Relaxed structures from a DFT study of C on As's site at the As core of the perfect 60° dislocation in GaAs (F-43m)

They can include metastable forms and reference structures, such as a clean host or a free molecule. Learned potentials proposed many of the starting structures, and made any amorphous part.

The defect in the dipole's cell (As287CGa288, charge -1), relaxed in r2SCAN:
576
Lattice="18.9511 -19.7375 -0.8986 22.6495 19.7375 0.508 0 0 16.0337" pbc="T T T"
As 24.821 -0.433 -0.229
As 23.016 -3.713 0.013
Ga 18.333 -2.88 -0.001
Ga 25.32 -2.871 0.015
Ga 23.185 -6.179 0.141
As 16.097 -3.752 0.09
As 20.666 -16.866 0.211
Ga 23.064 -16.055 0.206
As 23.21 -13.577 0.237
As 25.613 -10.284 0.23
Ga 20.935 -9.459 0.223
As 20.877 -6.997 0.164
As 27.958 -6.92 0.206
Ga 16.269 -6.192 0.226
As 30.336 -3.433 0.189
Ga 16.136 -16.037 0.27
As 16.282 -13.582 0.328
Ga 25.582 -12.779 0.253
Ga 18.59 -12.746 0.267
As 18.628 -10.289 0.268
Ga 27.955 -9.443 0.269
Ga 30.299 -5.993 0.271
Ga 14.071 -9.477 0.389
As 14.012 -7.056 0.394
Ga 11.643 -3.027 0.419
As 11.15 -0.653 0.371
As 11.784 -10.279 0.514
Ga 32.876 -2.736 0.495
Ga 9.468 -6.355 0.623
As 7.158 -7.041 0.729
As 9.463 -3.97 0.746
As 40.434 -0.439 0.665
As 33.504 -0.314 0.737
Ga 35.919 0.448 0.695
As 36.469 2.872 0.839
Ga 5.181 -2.79 0.886
Ga 1.214 0.437 1.048
Ga 32.141 3.975 1.009
Ga 34.446 7.051 0.963
As 5.854 -0.41 1.079
Ga 8.419 0.758 1.107
C 8.796 2.779 1.146
As 29.904 3.116 1.146
As 32.132 6.364 1.062
Ga 10.879 3.313 1.208
As 11.259 5.926 1.24
Ga 27.559 7.08 1.242
Ga 29.812 10.289 1.167
Ga 13.596 6.869 1.322
As 13.636 9.413 1.273
As 27.52 9.5 1.26
Ga 15.98 10.253 1.347
Ga 25.334 13.603 1.343
Ga 25.439 3.745 1.413
As 18.392 6.148 1.405
As 25.31 6.19 1.354
Ga 20.699 6.98 1.403
As 20.663 9.443 1.376
Ga 22.969 10.285 1.352
As 16.054 12.748 1.354
As 23.029 12.741 1.382
Ga 18.415 13.551 1.397
As 25.516 16.052 1.424
As 14.427 -0.539 1.544
As 16.222 2.829 1.458
As 23.204 2.861 1.503
Ga 18.528 3.681 1.489
As 18.619 16.018 1.459
Ga 20.997 16.863 1.468
As 21.36 -0.443 1.75
Ga 16.656 0.382 1.667
Ga 23.614 0.421 1.732
As 28.273 -0.355 1.774
As 19.518 -3.719 2.026
Ga 21.794 -2.885 1.987
As 26.604 -3.657 2.064
Ga 14.927 -2.918 2.075
Ga 28.948 -2.77 2.122
Ga 30.269 0.907 2.062
Ga 19.559 -16.03 2.221
Ga 22.057 -12.747 2.232
As 22.1 -10.278 2.228
Ga 24.432 -9.465 2.224
As 17.423 -7.015 2.23
As 24.392 -6.985 2.162
Ga 19.701 -6.174 2.161
Ga 26.717 -6.139 2.186
As 17.215 -16.884 2.261
As 19.721 -13.569 2.262
Ga 15.187 -12.729 2.348
As 29.118 -10.323 2.29
Ga 17.489 -9.462 2.277
As 31.474 -6.89 2.306
As 15.202 -10.294 2.377
Ga 12.87 -6.259 2.416
As 12.747 -3.848 2.406
Ga 10.637 -9.507 2.542
Ga 33.85 -6.124 2.452
As 34.014 -3.637 2.505
As 10.608 -7.107 2.601
Ga 36.452 -2.861 2.57
As 36.975 -0.43 2.688
Ga 39.363 0.42 2.678
Ga 6.075 -6.185 2.756
Ga 8.456 -3.02 2.764
Ga 32.572 0.734 2.786
Ga 7.862 3.504 2.838
As 6.163 -3.753 2.851
Ga 35.469 3.794 2.864
As 35.542 6.217 2.946
As 2.294 -0.42 3.041
Ga 4.689 0.431 3.025
As 33.176 3.09 2.982
As 9.079 -0.643 3.06
As 5.304 2.842 3.067
As 7.788 6.037 3.124
Ga 30.996 7.122 3.09
As 30.963 9.524 3.148
As 12.559 2.704 3.219
Ga 28.759 3.908 3.169
As 28.717 6.316 3.229
Ga 10.131 6.88 3.208
As 14.852 6.106 3.347
As 24.11 9.46 3.348
Ga 12.482 10.311 3.254
Ga 26.392 10.315 3.28
As 26.428 12.751 3.329
Ga 13.116 0.266 3.415
As 26.595 2.916 3.423
Ga 14.902 3.615 3.391
As 21.876 6.16 3.411
Ga 17.182 6.953 3.393
Ga 24.155 7.01 3.361
As 17.168 9.434 3.359
Ga 19.497 10.259 3.379
As 19.566 12.726 3.398
Ga 21.897 13.564 3.395
Ga 24.435 16.894 3.438
As 19.752 2.855 3.516
Ga 22.027 3.703 3.49
As 22.098 16.021 3.461
As 17.891 -0.447 3.72
Ga 20.15 0.408 3.711
Ga 27.041 0.499 3.725
As 24.821 -0.433 3.78
As 23.016 -3.713 4.022
Ga 18.332 -2.881 4.008
Ga 25.32 -2.871 4.023
As 16.097 -3.754 4.096
As 20.691 -16.866 4.205
Ga 23.098 -16.048 4.172
As 23.207 -13.577 4.234
Ga 25.58 -12.822 4.226
As 25.619 -10.312 4.226
Ga 20.936 -9.461 4.23
As 20.877 -6.998 4.172
As 27.958 -6.926 4.214
Ga 16.269 -6.193 4.233
Ga 23.185 -6.179 4.15
As 30.336 -3.435 4.197
Ga 16.137 -16.037 4.278
As 16.283 -13.582 4.337
Ga 18.591 -12.746 4.273
As 18.629 -10.289 4.276
Ga 27.954 -9.45 4.274
Ga 30.298 -5.996 4.279
Ga 14.072 -9.477 4.397
As 14.012 -7.056 4.402
Ga 11.637 -3.004 4.427
As 11.137 -0.632 4.412
As 11.784 -10.279 4.522
Ga 32.876 -2.737 4.503
Ga 9.463 -6.331 4.623
As 7.158 -7.038 4.735
As 9.449 -3.942 4.735
As 40.441 -0.437 4.671
As 33.505 -0.315 4.746
Ga 35.919 0.448 4.704
As 36.469 2.873 4.849
Ga 5.176 -2.842 4.884
Ga 1.222 0.441 5.046
Ga 32.141 3.975 5.019
Ga 34.446 7.052 4.972
As 5.718 -0.43 5.069
Ga 8.148 0.351 5.068
As 8.835 2.757 5.069
As 32.132 6.364 5.071
As 29.904 3.116 5.156
Ga 11.351 3.414 5.248
As 11.307 5.987 5.242
Ga 29.812 10.292 5.174
Ga 13.631 6.912 5.329
Ga 27.559 7.081 5.25
As 13.652 9.439 5.28
As 27.521 9.501 5.267
As 16.218 2.83 5.447
Ga 25.439 3.745 5.421
As 18.392 6.148 5.411
As 25.31 6.191 5.362
Ga 20.698 6.98 5.409
As 20.663 9.442 5.383
Ga 15.993 10.267 5.355
Ga 22.967 10.282 5.36
As 23.026 12.739 5.389
As 16.061 12.758 5.362
Ga 18.42 13.557 5.405
Ga 25.331 13.595 5.35
As 25.507 16.044 5.428
As 14.439 -0.545 5.542
As 23.204 2.86 5.51
Ga 18.525 3.68 5.488
As 18.622 16.022 5.467
Ga 20.999 16.866 5.475
Ga 16.662 0.386 5.675
Ga 23.614 0.421 5.74
As 21.36 -0.444 5.758
As 28.274 -0.356 5.782
As 19.518 -3.721 6.034
Ga 21.794 -2.887 5.996
As 26.603 -3.659 6.072
Ga 14.927 -2.923 6.08
Ga 28.948 -2.771 6.13
Ga 30.27 0.906 6.073
Ga 19.574 -16.031 6.22
Ga 22.059 -12.75 6.242
As 22.102 -10.282 6.234
Ga 24.437 -9.478 6.223
As 17.422 -7.016 6.238
As 24.395 -6.994 6.166
Ga 19.702 -6.177 6.169
Ga 26.717 -6.142 6.194
As 17.225 -16.884 6.264
As 19.725 -13.571 6.269
As 29.12 -10.323 6.298
Ga 17.49 -9.463 6.287
As 31.475 -6.887 6.315
Ga 15.189 -12.729 6.357
As 15.202 -10.294 6.387
Ga 12.868 -6.257 6.423
As 12.744 -3.846 6.409
Ga 10.634 -9.501 6.546
Ga 33.852 -6.122 6.461
As 34.015 -3.635 6.514
As 10.604 -7.1 6.6
Ga 36.454 -2.86 6.578
As 36.978 -0.429 6.695
Ga 39.368 0.421 6.684
Ga 6.072 -6.197 6.766
Ga 8.457 -3.075 6.804
Ga 32.573 0.735 6.795
As 6.156 -3.768 6.866
Ga 35.471 3.795 6.874
As 33.177 3.091 6.991
As 35.543 6.219 6.955
As 9.053 -0.712 7.101
As 2.282 -0.415 7.053
Ga 4.668 0.434 7.077
As 5.229 2.86 7.108
Ga 7.676 3.617 7.104
Ga 30.995 7.123 7.098
Ga 28.757 3.908 7.177
As 7.771 6.106 7.164
As 28.716 6.316 7.237
Ga 10.149 6.879 7.228
As 30.962 9.525 7.156
As 12.665 2.702 7.305
Ga 12.485 10.316 7.263
Ga 26.39 10.311 7.288
As 26.423 12.746 7.338
Ga 13.143 0.235 7.425
As 26.593 2.916 7.432
Ga 14.979 3.63 7.424
As 14.871 6.119 7.356
As 21.874 6.16 7.419
Ga 17.195 6.963 7.403
Ga 24.154 7.009 7.369
As 17.175 9.442 7.368
As 24.108 9.458 7.356
Ga 19.503 10.263 7.388
As 19.569 12.73 7.407
Ga 21.899 13.566 7.404
Ga 24.438 16.892 7.448
As 19.751 2.856 7.521
Ga 22.026 3.703 7.497
As 22.099 16.023 7.469
As 17.895 -0.448 7.726
Ga 20.152 0.409 7.719
Ga 27.04 0.499 7.734
As 24.82 -0.434 7.788
As 23.017 -3.72 8.03
Ga 18.332 -2.882 8.015
Ga 25.319 -2.873 8.032
As 16.096 -3.755 8.104
As 20.669 -16.863 8.228
Ga 23.055 -16.033 8.224
As 25.615 -10.287 8.248
Ga 20.94 -9.465 8.24
As 20.879 -7.002 8.181
As 27.959 -6.924 8.223
Ga 16.267 -6.194 8.241
Ga 23.188 -6.189 8.159
As 30.337 -3.434 8.206
Ga 16.148 -16.038 8.286
As 16.287 -13.583 8.345
As 23.202 -13.566 8.254
Ga 25.567 -12.78 8.269
Ga 18.596 -12.749 8.284
As 18.632 -10.292 8.285
Ga 27.959 -9.448 8.286
Ga 30.299 -5.993 8.288
Ga 14.069 -9.475 8.405
As 14.009 -7.054 8.409
Ga 11.641 -3.011 8.437
As 11.14 -0.637 8.409
As 11.78 -10.271 8.53
Ga 32.878 -2.736 8.512
Ga 9.471 -6.356 8.641
As 7.159 -7.042 8.745
As 40.437 -0.436 8.682
Ga 35.924 0.449 8.712
As 9.465 -3.975 8.766
As 33.508 -0.314 8.754
Ga 5.172 -2.85 8.897
As 36.477 2.872 8.856
Ga 32.14 3.976 9.026
Ga 34.444 7.058 8.98
As 5.715 -0.437 9.094
Ga 8.142 0.34 9.086
Ga 1.215 0.44 9.066
As 32.132 6.365 9.079
As 8.827 2.751 9.157
As 29.903 3.117 9.163
Ga 29.811 10.289 9.184
Ga 11.357 3.442 9.273
As 11.315 5.998 9.262
Ga 13.646 6.917 9.339
Ga 27.557 7.079 9.259
As 13.654 9.443 9.29
As 27.519 9.499 9.276
Ga 25.435 3.744 9.43
As 18.398 6.151 9.422
As 25.308 6.19 9.37
Ga 20.702 6.982 9.419
As 20.665 9.444 9.393
Ga 15.997 10.27 9.364
Ga 22.969 10.283 9.369
As 23.025 12.739 9.399
As 16.062 12.76 9.37
Ga 18.422 13.558 9.414
Ga 25.33 13.593 9.36
As 25.503 16.043 9.44
As 16.247 2.833 9.476
As 23.198 2.861 9.521
Ga 18.546 3.683 9.505
As 18.623 16.023 9.476
Ga 21 16.866 9.484
As 14.445 -0.547 9.558
Ga 16.671 0.385 9.683
Ga 23.614 0.421 9.749
As 21.36 -0.444 9.766
As 28.273 -0.355 9.791
As 19.518 -3.72 10.042
Ga 21.794 -2.887 10.002
As 26.603 -3.659 10.08
Ga 14.929 -2.927 10.092
Ga 28.948 -2.771 10.139
Ga 30.27 0.907 10.078
As 17.422 -7.016 10.245
As 24.395 -6.995 10.183
Ga 19.702 -6.176 10.177
Ga 26.717 -6.142 10.203
As 17.225 -16.884 10.281
Ga 19.573 -16.031 10.251
As 19.725 -13.571 10.284
Ga 22.06 -12.75 10.267
As 22.103 -10.282 10.25
As 29.12 -10.322 10.31
Ga 17.489 -9.462 10.293
Ga 24.437 -9.479 10.253
As 31.475 -6.887 10.324
Ga 15.189 -12.729 10.363
As 15.202 -10.294 10.392
Ga 12.867 -6.257 10.433
As 12.744 -3.846 10.423
Ga 33.852 -6.122 10.471
As 34.016 -3.635 10.523
Ga 10.635 -9.502 10.562
As 10.605 -7.102 10.626
Ga 36.454 -2.86 10.588
As 36.979 -0.429 10.705
Ga 39.368 0.421 10.699
Ga 6.072 -6.197 10.775
Ga 8.46 -3.08 10.818
Ga 32.573 0.734 10.801
As 6.158 -3.768 10.878
Ga 35.471 3.795 10.878
As 33.177 3.09 10.997
As 35.543 6.219 10.96
As 9.054 -0.715 11.114
As 2.282 -0.415 11.068
Ga 4.668 0.434 11.106
As 5.229 2.86 11.133
Ga 30.995 7.123 11.107
Ga 7.675 3.616 11.199
Ga 28.757 3.908 11.185
As 7.771 6.106 11.185
As 28.716 6.316 11.246
As 30.962 9.525 11.166
As 12.665 2.706 11.318
Ga 10.149 6.881 11.256
Ga 12.485 10.316 11.275
Ga 26.39 10.311 11.298
As 26.424 12.746 11.348
Ga 13.142 0.238 11.434
As 26.593 2.917 11.439
Ga 14.978 3.632 11.437
As 14.871 6.12 11.37
As 21.874 6.16 11.43
Ga 17.195 6.964 11.412
Ga 24.153 7.008 11.379
As 17.175 9.443 11.377
As 24.108 9.458 11.366
Ga 19.503 10.264 11.397
As 19.569 12.73 11.416
Ga 21.899 13.566 11.413
As 19.748 2.857 11.544
Ga 22.024 3.703 11.513
As 22.099 16.024 11.479
Ga 24.436 16.893 11.462
As 17.894 -0.446 11.738
Ga 20.152 0.41 11.729
Ga 27.04 0.5 11.742
As 24.82 -0.433 11.797
As 23.016 -3.713 12.037
Ga 18.334 -2.881 12.025
Ga 25.32 -2.871 12.039
As 16.098 -3.753 12.115
As 20.69 -16.865 12.25
As 20.877 -6.998 12.189
As 27.958 -6.925 12.231
Ga 23.185 -6.179 12.166
As 30.336 -3.435 12.215
Ga 16.137 -16.037 12.295
Ga 23.097 -16.048 12.277
As 23.207 -13.577 12.274
Ga 25.582 -12.825 12.314
Ga 18.591 -12.746 12.294
As 18.628 -10.289 12.293
As 25.62 -10.314 12.271
Ga 20.935 -9.461 12.25
Ga 27.954 -9.449 12.298
Ga 16.269 -6.193 12.251
Ga 30.298 -5.996 12.298
As 16.283 -13.581 12.353
Ga 14.072 -9.478 12.413
As 14.012 -7.056 12.417
Ga 11.637 -3.007 12.449
As 11.141 -0.633 12.42
As 11.785 -10.281 12.539
Ga 32.877 -2.737 12.52
Ga 9.466 -6.334 12.662
As 40.442 -0.437 12.694
Ga 35.919 0.449 12.72
As 7.159 -7.038 12.757
As 9.453 -3.946 12.802
As 33.505 -0.314 12.762
Ga 5.174 -2.839 12.909
As 36.469 2.873 12.863
Ga 32.141 3.975 13.033
Ga 34.446 7.05 12.987
As 5.721 -0.429 13.116
Ga 8.163 0.343 13.106
Ga 1.224 0.441 13.087
As 32.132 6.364 13.087
As 8.83 2.753 13.247
As 29.904 3.115 13.17
Ga 29.813 10.292 13.193
Ga 11.344 3.42 13.29
As 11.306 5.99 13.282
Ga 13.631 6.914 13.348
Ga 27.559 7.081 13.268
As 13.652 9.441 13.299
As 27.521 9.501 13.286
Ga 25.439 3.745 13.439
As 18.391 6.149 13.433
As 25.31 6.191 13.379
Ga 20.698 6.98 13.429
As 20.662 9.442 13.402
Ga 15.994 10.268 13.373
Ga 22.967 10.282 13.378
As 23.025 12.739 13.408
As 16.061 12.759 13.38
Ga 18.421 13.557 13.423
Ga 25.33 13.595 13.369
As 16.21 2.833 13.506
As 23.203 2.861 13.53
Ga 18.521 3.681 13.524
As 18.622 16.022 13.485
As 25.506 16.045 13.45
Ga 21 16.866 13.495
As 14.438 -0.541 13.569
Ga 16.665 0.388 13.693
As 21.36 -0.443 13.776
As 28.273 -0.355 13.799
Ga 23.614 0.421 13.757
Ga 21.794 -2.885 14.012
As 19.519 -3.719 14.051
As 26.603 -3.657 14.088
Ga 14.93 -2.923 14.102
Ga 28.948 -2.77 14.147
Ga 30.27 0.907 14.089
As 24.392 -6.985 14.186
Ga 19.701 -6.175 14.185
Ga 26.717 -6.139 14.211
As 17.214 -16.884 14.285
Ga 19.559 -16.03 14.251
As 19.721 -13.569 14.29
Ga 22.057 -12.747 14.276
As 22.1 -10.277 14.256
As 29.117 -10.321 14.318
Ga 17.488 -9.461 14.303
Ga 24.432 -9.465 14.251
As 17.422 -7.015 14.255
As 31.474 -6.89 14.333
Ga 15.187 -12.729 14.372
As 15.202 -10.294 14.402
Ga 12.872 -6.262 14.44
As 12.749 -3.851 14.426
Ga 33.85 -6.124 14.48
As 34.014 -3.637 14.531
Ga 10.638 -9.51 14.566
As 10.611 -7.111 14.627
Ga 36.452 -2.861 14.596
As 36.974 -0.43 14.713
Ga 39.362 0.42 14.704
Ga 6.072 -6.191 14.785
Ga 32.573 0.734 14.81
As 6.145 -3.761 14.895
Ga 8.431 -3.028 14.856
Ga 35.469 3.794 14.889
As 33.176 3.09 15.006
As 35.542 6.217 14.97
As 2.299 -0.418 15.08
Ga 30.996 7.122 15.115
As 9.017 -0.64 15.191
Ga 4.697 0.436 15.156
As 5.307 2.846 15.172
Ga 28.759 3.908 15.193
As 7.791 6.035 15.229
As 30.963 9.523 15.174
As 28.716 6.316 15.254
Ga 10.132 6.885 15.275
Ga 12.482 10.312 15.285
Ga 26.391 10.313 15.306
Ga 13.132 0.266 15.437
As 12.548 2.708 15.387
As 26.595 2.916 15.448
As 14.853 6.111 15.378
As 21.875 6.16 15.438
Ga 17.183 6.955 15.423
Ga 24.154 7.009 15.387
As 17.168 9.436 15.387
As 24.109 9.459 15.374
Ga 19.497 10.26 15.407
As 19.567 12.726 15.425
As 26.425 12.748 15.357
Ga 21.897 13.565 15.423
As 19.751 2.856 15.546
Ga 7.871 3.501 15.474
Ga 14.903 3.622 15.47
Ga 22.026 3.703 15.518
As 22.099 16.022 15.488
Ga 24.438 16.895 15.473
As 17.891 -0.447 15.746
Ga 20.15 0.409 15.738
Ga 27.041 0.499 15.75
